Relaxed point defects in Ta3Ni4Si2 (Cmcm)

Each is one defect in a periodic cell, named by the atoms that it adds and removes. Nearby atoms may have rearranged, and its site needn't be the most stable one. Unless it was free, the lattice is the bulk crystal's, which may come from another functional.

One Ta vacancy (Ni48Si24Ta35, net moment 29.4 μB), relaxed in r2SCAN:
107
Lattice="0 8.3271 7.6984 -7.1953 12.4907 0 -7.1953 -12.4907 0" pbc="T T T"
Si -4.806 -8.307 0.008
Ni -14.364 0.013 0.007
Si -9.595 -0.021 0.005
Si -4.807 0.009 0.001
Si -9.6 8.307 0
Ta -7.183 -9.731 0.431
Ta -7.2 -1.389 0.439
Ta -7.205 6.918 0.437
Ta -9.593 -5.566 0.495
Ta -4.793 -5.572 0.499
Ta -11.984 -1.401 0.501
Ta -2.398 -1.404 0.509
Ta -4.787 2.754 0.497
Ni -8.373 -7.632 1.92
Ni -6.014 -7.629 1.93
Ni -7.194 -5.555 1.924
Ni -10.759 -3.492 1.922
Si -8.46 -3.466 1.922
Si -5.929 -3.466 1.928
Ni -3.631 -3.49 1.923
Ni -9.558 -1.433 1.93
Ni -4.836 -1.425 1.921
Si -13.128 0.692 1.934
Ni -10.83 0.652 1.932
Ni -8.391 0.699 1.927
Ni -6.023 0.691 1.93
Ni -3.569 0.678 1.925
Si -1.27 0.697 1.928
Ni -12.047 2.737 1.926
Ni -2.357 2.736 1.921
Ni -7.161 2.774 1.94
Ni -10.754 4.823 1.925
Ni -3.624 4.839 1.923
Si -8.44 4.858 1.905
Si -5.918 4.866 1.922
Ni -9.56 6.897 1.934
Ni -4.83 6.902 1.923
Ni -8.377 9.018 1.926
Ni -6.015 9.02 1.925
Ni -7.199 11.094 1.926
Ta -9.608 2.728 3.155
Ta -4.788 2.755 3.341
Ta -2.4 6.919 3.342
Ta -4.805 11.073 3.349
Ta -7.194 -1.397 3.402
Ta -11.991 6.923 3.351
Ta -7.193 6.928 3.398
Ta -9.597 11.085 3.352
Ta -7.197 15.256 3.4
Si -4.789 0.001 3.849
Si -11.998 4.167 3.846
Ni -7.191 4.176 3.846
Ni -7.197 -4.164 3.855
Si -9.606 -0.022 3.854
Si -2.401 4.164 3.851
Si -9.599 8.327 3.851
Si -4.794 8.327 3.853
Ni -7.201 12.482 3.856
Ta -7.2 -6.926 4.305
Ta -11.967 1.419 4.345
Ta -7.213 1.418 4.282
Ta -9.596 5.548 4.326
Ta -7.197 9.72 4.322
Ta -9.6 -2.767 4.358
Ta -4.797 -2.755 4.369
Ta -2.394 1.411 4.375
Ta -4.791 5.573 4.359
Ni -9.56 1.43 5.741
Ni -10.759 3.486 5.741
Si -8.474 3.459 5.735
Ni -7.179 -2.765 5.783
Ni -8.375 -0.691 5.772
Ni -6.011 -0.687 5.77
Ni -4.847 1.431 5.761
Si -5.934 3.471 5.77
Ni -3.63 3.482 5.782
Ni -12.029 5.593 5.774
Ni -7.197 5.561 5.772
Ni -2.365 5.589 5.781
Ni -10.82 7.649 5.77
Ni -8.384 7.63 5.767
Ni -6.024 7.644 5.787
Si -1.262 7.63 5.78
Si -13.112 7.653 5.79
Ni -3.568 7.658 5.78
Ni -9.561 9.749 5.78
Ni -4.862 9.762 5.792
Ni -10.769 11.82 5.775
Si -8.478 11.783 5.793
Si -5.934 11.809 5.776
Ni -3.634 11.814 5.775
Ni -7.186 13.887 5.765
Ni -8.381 15.951 5.784
Ni -6.014 15.964 5.775
Ta -7.202 1.406 7.24
Ta -9.593 5.56 7.179
Ta -4.794 5.573 7.197
Ta -2.4 9.734 7.194
Ta -11.864 9.801 7.248
Ta -9.605 13.808 7.227
Ta -4.788 13.902 7.191
Ta -7.289 9.8 7.336
Ta -7.195 18.059 7.254
Si -9.597 0.005 7.692
Si -11.985 4.164 7.693
Ni -7.197 4.165 7.695
Ni -7.178 12.498 7.696

One Ni vacancy (Ni47Si24Ta36, net moment 30.9 μB), relaxed in r2SCAN:
107
Lattice="0 8.3271 7.6984 -7.1953 12.4907 0 -7.1953 -12.4907 0" pbc="T T T"
Si -11.986 -4.163 0.001
Ni -7.195 -4.163 0
Si -9.651 0.025 0.039
Si -4.796 0.001 0.002
Si -11.985 4.157 0.001
Ni -7.196 4.164 0.001
Si -2.397 4.16 0.004
Ta -7.196 6.927 0.449
Ta -7.183 -9.731 0.451
Ta -9.596 -5.566 0.505
Ta -4.794 -5.569 0.504
Ta -11.993 -1.406 0.498
Ta -7.21 -1.393 0.454
Ta -2.402 -1.405 0.504
Ta -9.594 2.757 0.504
Ta -4.795 2.756 0.507
Ni -8.374 -7.634 1.925
Ni -6.013 -7.633 1.924
Ni -7.199 -5.554 1.925
Ni -10.759 -3.486 1.927
Si -5.929 -3.464 1.924
Ni -3.631 -3.488 1.924
Si -8.465 -3.449 1.925
Ni -9.593 -1.406 1.926
Ni -4.838 -1.425 1.925
Si -12.97 0.663 1.924
Ni -8.427 0.718 1.925
Ni -6.024 0.692 1.925
Ni -3.553 0.67 1.923
Si -1.225 0.698 1.923
Ni -11.981 2.712 1.923
Ni -2.352 2.732 1.924
Ni -7.198 2.77 1.926
Ni -10.76 4.833 1.924
Ni -3.629 4.836 1.924
Si -8.461 4.864 1.925
Si -5.927 4.861 1.926
Ni -9.559 6.899 1.924
Ni -4.834 6.9 1.925
Ni -8.377 9.015 1.924
Ni -6.015 9.019 1.925
Ni -7.209 11.092 1.923
Ta -9.594 2.757 3.346
Ta -4.794 2.756 3.344
Ta -11.992 6.921 3.342
Ta -2.401 6.922 3.345
Ta -9.598 11.089 3.343
Ta -7.21 -1.392 3.394
Ta -7.198 6.928 3.407
Ta -4.797 11.085 3.352
Ta -7.18 15.249 3.391
Ni -7.196 -4.163 3.849
Si -9.649 0.024 3.813
Si -4.795 0.003 3.845
Si -11.984 4.156 3.846
Si -2.401 4.162 3.847
Si -9.598 8.326 3.847
Ni -7.196 12.491 3.846
Ni -7.196 4.165 3.851
Si -4.792 8.326 3.851
Ta -7.193 -6.93 4.295
Ta -9.596 -2.749 4.35
Ta -7.203 1.398 4.295
Ta -2.394 1.406 4.348
Ta -7.195 9.729 4.294
Ta -4.797 -2.756 4.356
Ta -11.985 1.395 4.351
Ta -9.599 5.567 4.355
Ta -4.794 5.569 4.356
Ni -7.197 -2.767 5.773
Ni -8.385 -0.69 5.754
Ni -6.018 -0.693 5.77
Ni -9.555 1.428 5.791
Ni -4.836 1.427 5.774
Ni -10.758 3.493 5.78
Si -8.463 3.469 5.773
Si -5.929 3.467 5.773
Ni -3.63 3.488 5.774
Ni -12.031 5.588 5.77
Ni -7.2 5.56 5.777
Ni -2.361 5.59 5.772
Si -13.127 7.627 5.771
Ni -10.827 7.649 5.759
Ni -8.387 7.638 5.798
Ni -6.019 7.635 5.777
Si -1.269 7.631 5.772
Ni -3.566 7.654 5.775
Ni -9.558 9.755 5.758
Ni -4.836 9.752 5.777
Ni -10.761 11.821 5.767
Si -8.463 11.792 5.775
Si -5.931 11.79 5.777
Ni -3.628 11.813 5.788
Ni -7.191 13.883 5.771
Ni -8.375 15.958 5.769
Ni -6.012 15.958 5.773
Ta -9.596 5.579 7.201
Ta -4.798 5.573 7.194
Ta -11.987 9.722 7.194
Ta -2.397 9.733 7.197
Ta -9.596 13.893 7.191
Ta -4.791 13.895 7.19
Ta -7.191 1.398 7.252
Ta -7.205 9.725 7.254
Ta -7.195 18.055 7.251
Si -2.404 4.163 7.696
Ni -0.002 8.328 7.697

One Si vacancy (Ni48Si23Ta36, net moment 32.2 μB), relaxed in r2SCAN:
107
Lattice="0 8.3271 7.6984 -7.1953 12.4907 0 -7.1953 -12.4907 0" pbc="T T T"
Ni -7.198 -4.162 0.002
Si -2.405 -4.166 0.003
Si -9.602 -0.001 0.004
Si -4.787 0.002 0.003
Si -4.796 8.325 0.001
Ta -7.194 -9.7 0.433
Ta -9.603 -5.57 0.505
Ta -4.795 -5.569 0.508
Ta -12.007 -1.401 0.524
Ta -7.196 -1.401 0.45
Ta -2.394 -1.404 0.507
Ta -9.591 2.759 0.505
Ta -4.789 2.757 0.498
Ta -7.194 6.925 0.452
Ni -8.379 -7.622 1.923
Ni -6.015 -7.642 1.924
Ni -7.19 -5.555 1.926
Ni -10.758 -3.495 1.926
Si -8.461 -3.462 1.926
Si -5.926 -3.461 1.932
Ni -3.627 -3.489 1.93
Ni -9.566 -1.423 1.926
Ni -4.827 -1.426 1.928
Ni -10.886 0.652 1.924
Ni -8.385 0.695 1.924
Ni -6.003 0.696 1.925
Ni -3.518 0.661 1.924
Si -1.13 0.681 1.924
Ni -12.075 2.694 1.924
Ni -2.336 2.727 1.922
Ni -7.192 2.768 1.923
Ni -10.764 4.821 1.923
Ni -3.627 4.831 1.919
Si -8.462 4.863 1.922
Si -5.925 4.858 1.916
Ni -9.563 6.896 1.925
Ni -4.832 6.896 1.921
Ni -8.375 9.02 1.926
Ni -6.012 9.018 1.924
Ni -7.18 11.088 1.924
Ta -9.593 2.757 3.337
Ta -4.788 2.755 3.342
Ta -11.992 6.926 3.35
Ta -2.401 6.926 3.349
Ta -9.595 11.083 3.344
Ta -4.809 11.088 3.326
Ta -7.195 -1.399 3.398
Ta -7.196 6.925 3.4
Ta -7.193 15.28 3.412
Si -9.602 0.002 3.845
Si -4.785 0.002 3.845
Ni -7.196 4.161 3.847
Si -2.408 4.163 3.848
Si -4.799 8.323 3.849
Ni -7.199 -4.163 3.853
Si -11.987 4.169 3.85
Si -9.602 8.325 3.852
Ni -7.179 12.478 3.861
Ta -7.2 -6.923 4.298
Ta -12.004 1.392 4.258
Ta -7.194 1.4 4.297
Ta -2.391 1.396 4.339
Ta -7.204 9.728 4.302
Ta -9.606 -2.753 4.359
Ta -4.795 -2.75 4.384
Ta -9.599 5.568 4.355
Ta -4.795 5.566 4.352
Ni -7.199 -2.762 5.775
Ni -8.381 -0.69 5.773
Ni -6.016 -0.693 5.773
Ni -9.565 1.429 5.768
Ni -4.832 1.426 5.77
Ni -10.767 3.489 5.77
Si -8.465 3.468 5.774
Si -5.929 3.466 5.773
Ni -3.631 3.488 5.776
Ni -12.035 5.593 5.782
Ni -7.198 5.556 5.775
Ni -2.367 5.588 5.771
Si -13.124 7.64 5.782
Ni -8.382 7.631 5.777
Ni -6.018 7.631 5.778
Si -1.271 7.632 5.783
Ni -10.831 7.652 5.779
Ni -3.572 7.654 5.771
Ni -9.568 9.75 5.783
Ni -4.838 9.756 5.768
Ni -10.768 11.812 5.78
Si -8.465 11.789 5.764
Si -5.928 11.8 5.766
Ni -3.633 11.817 5.766
Ni -7.198 13.888 5.77
Ni -8.38 15.96 5.771
Ni -6.015 15.957 5.77
Ta -7.201 1.407 7.247
Ta -9.609 5.57 7.196
Ta -4.793 5.571 7.194
Ta -2.391 9.728 7.207
Ta -9.596 13.895 7.187
Ta -4.797 13.898 7.164
Ta -7.202 18.053 7.244
Ta -12.004 9.72 7.29
Ta -7.195 9.726 7.253
Si -4.792 0.005 7.696
Ni -14.375 8.316 7.684
Ni -7.196 12.486 7.695
Si -2.409 12.493 7.694
